Relaxed structures: Pm-3m Sr3BiN(100) on Cmce Bi2TeO6(010)

2 cells of Sr3BiN(100) on 2 of Bi2TeO6(010), with [001] along [001]; the film is strained by +3.1% and +2.9% in the plane and −1.1% along its normal. The learned potential PET-MAD placed the film on the substrate, for up to three pairs of terminations. DFT then relaxed up to 6 Å on each side of the interface, with the rest of the substrate held and the rest of the film rigid, and the same atoms of each slab alone.

The interface (34 Bi, 10 N, 72 O, 30 Sr and 12 Te atoms), relaxed in r2SCAN+rVV10:
158
Lattice="0 5.3732 0 -10.7241 0 0 0 0 67.2" pbc="T T F"
O -9.453 0.973 7.461
O -4.091 0.973 7.461
O -6.771 1.718 7.459
O -1.409 1.718 7.459
Bi -7.817 0.309 8.51
Bi -2.455 0.309 8.51
Bi -10.499 2.377 8.518
Bi -5.137 2.377 8.518
O -5.514 0.562 9.783
O -0.152 0.562 9.783
O -8.195 2.119 9.786
O -2.833 2.119 9.786
O -6.497 3.772 11.102
O -1.135 3.772 11.102
O -9.179 4.285 11.101
O -3.817 4.285 11.101
Te -5.399 0.004 11.592
Te -0.037 0.004 11.592
Te -8.081 2.679 11.593
Te -2.719 2.679 11.593
O -6.98 1.099 12.059
O -1.618 1.099 12.059
O -9.662 1.587 12.056
O -4.3 1.587 12.056
O -8.043 3.08 13.43
O -2.681 3.08 13.43
O -5.362 4.98 13.43
O 0 4.98 13.43
Bi -5.362 2.739 14.444
Bi 0 2.739 14.444
Bi -8.043 5.321 14.444
Bi -2.681 5.321 14.444
O -9.384 1.343 15.75
O -6.702 1.343 15.75
O -4.021 1.343 15.75
O -1.341 1.343 15.75
O -9.384 4.03 15.711
O -6.703 4.03 15.711
O -4.021 4.03 15.711
O -1.341 4.03 15.711
Bi -5.362 0.052 17.017
Bi 0 0.052 17.017
Bi -8.043 2.635 17.017
Bi -2.681 2.635 17.017
O -8.043 0.393 18.032
O -2.681 0.393 18.032
O -5.362 2.293 18.032
O 0 2.293 18.032
O -9.384 4.03 19.412
O -6.702 4.03 19.412
O -4.021 4.03 19.412
O -1.341 4.03 19.412
Te -8.043 0 19.853
Te -2.681 0 19.853
Te -5.362 2.687 19.853
Te 0 2.687 19.853
O -9.384 1.343 20.295
O -6.703 1.343 20.295
O -4.021 1.343 20.295
O -1.341 1.343 20.295
O -5.362 3.08 21.675
O 0 3.08 21.675
O -8.043 4.98 21.675
O -2.681 4.98 21.675
Bi -8.043 2.739 22.689
Bi -2.681 2.739 22.689
Bi -5.362 5.321 22.689
Bi 0 5.321 22.689
O -9.384 1.343 23.995
O -6.702 1.343 23.995
O -4.021 1.343 23.995
O -1.341 1.343 23.995
O -9.384 4.03 23.957
O -6.703 4.03 23.957
O -4.021 4.03 23.957
O -1.341 4.03 23.957
Bi -8.043 0.052 25.263
Bi -2.681 0.052 25.263
Bi -5.362 2.635 25.263
Bi 0 2.635 25.263
O -5.362 0.393 26.277
O 0 0.393 26.277
O -8.043 2.293 26.277
O -2.681 2.293 26.277
O -9.692 3.753 27.671
O -6.979 4.261 27.721
O -1.613 4.281 27.71
O -4.289 3.784 27.756
Te -5.422 0.008 28.13
Te -8.094 2.672 28.126
Te -2.699 2.681 28.101
Te -0.004 5.363 28.089
O -9.175 1.054 28.516
O -1.122 1.58 28.545
O -3.814 1.108 28.579
O -6.483 1.625 28.558
O -8.317 3.135 29.933
O -0.097 4.902 29.936
O -2.695 3.168 29.953
O -5.454 4.915 29.981
Bi -10.47 2.927 30.829
Bi -5.168 2.974 30.955
Bi -2.535 5.07 31.033
O -3.959 4.128 32.193
O -1.102 4.133 32.192
Bi -7.856 4.958 32.213
O -6.568 3.277 32.461
O -9.314 3.355 32.534
Sr -10.683 4.673 34.189
N -8.221 5.305 34.249
Sr -7.718 2.422 34.319
Bi -0.198 2.283 36.693
Sr -7.939 5.137 36.755
Sr -3.191 5.06 36.752
Bi -5.571 2.393 37.049
Sr -0.203 5.049 39.123
Sr -2.869 2.372 39.247
N -2.918 5.059 39.204
Sr -8.296 2.388 39.281
N -8.273 5.065 39.309
Sr -5.59 5.063 39.411
Bi -5.587 2.378 41.852
Bi -0.225 2.378 41.852
Sr -8.268 5.064 41.852
Sr -2.906 5.064 41.852
Sr -8.268 2.378 44.427
Sr -2.906 2.378 44.427
N -8.268 5.064 44.427
Sr -5.587 5.064 44.427
N -2.906 5.064 44.427
Sr -0.225 5.064 44.427
Bi -5.587 2.378 47.002
Bi -0.225 2.378 47.002
Sr -8.268 5.064 47.002
Sr -2.906 5.064 47.002
Sr -8.268 2.378 49.577
Sr -2.906 2.378 49.577
N -8.268 5.064 49.577
Sr -5.587 5.064 49.577
N -2.906 5.064 49.577
Sr -0.225 5.064 49.577
Bi -5.587 2.378 52.152
Bi -0.225 2.378 52.152
Sr -8.268 5.064 52.152
Sr -2.906 5.064 52.152
Sr -0.244 5.064 54.581
Sr -8.235 2.378 54.735
Sr -2.938 2.379 54.735
N -2.915 5.061 54.681
N -8.285 5.063 54.797
Sr -5.535 5.064 54.853
Bi -0.208 2.377 57.06
Sr -8.524 5.062 57.212
Sr -2.438 5.061 57.289
Bi -5.621 2.374 57.363
Sr -5.291 5.061 59.593
Sr -2.502 2.369 59.727
N -3.072 5.07 59.654

The strained slab of Pm-3m Sr3BiN(100) alone (10 Bi, 10 N and 30 Sr atoms), relaxed in r2SCAN+rVV10:
50
Lattice="0 5.3732 0 -10.7241 0 0 0 0 40.32" pbc="T T F"
Sr -7.883 2.417 7.448
N -8.46 4.918 7.529
Sr -10.692 5.01 7.642
Bi -0.276 2.33 9.805
Sr -7.79 5.077 9.878
Sr -3.158 5.056 9.96
Bi -5.542 2.374 10.088
Sr -0.162 5.046 12.3
Sr -8.278 2.371 12.419
Sr -2.881 2.364 12.432
N -2.93 5.048 12.369
N -8.27 5.044 12.453
Sr -5.591 5.05 12.58
Bi -5.582 2.365 15.007
Bi -0.22 2.365 15.007
Sr -8.263 5.052 15.007
Sr -2.901 5.052 15.007
Sr -8.263 2.365 17.582
Sr -2.901 2.365 17.582
N -8.263 5.052 17.582
Sr -5.582 5.052 17.582
N -2.901 5.052 17.582
Sr -0.22 5.052 17.582
Bi -5.582 2.365 20.157
Bi -0.22 2.365 20.157
Sr -8.263 5.052 20.157
Sr -2.901 5.052 20.157
Sr -8.263 2.365 22.732
Sr -2.901 2.365 22.732
N -8.263 5.052 22.732
Sr -5.582 5.052 22.732
N -2.901 5.052 22.732
Sr -0.22 5.052 22.732
Bi -5.582 2.365 25.307
Bi -0.22 2.365 25.307
Sr -8.263 5.052 25.307
Sr -2.901 5.052 25.307
Sr -0.239 5.051 27.737
N -2.911 5.048 27.837
Sr -8.23 2.365 27.891
Sr -2.933 2.366 27.891
N -8.28 5.05 27.952
Sr -5.53 5.051 28.008
Bi -0.203 2.364 30.216
Sr -8.52 5.05 30.368
Sr -2.433 5.049 30.444
Bi -5.616 2.362 30.518
Sr -5.286 5.048 32.749
N -3.067 5.058 32.81
Sr -2.498 2.356 32.882
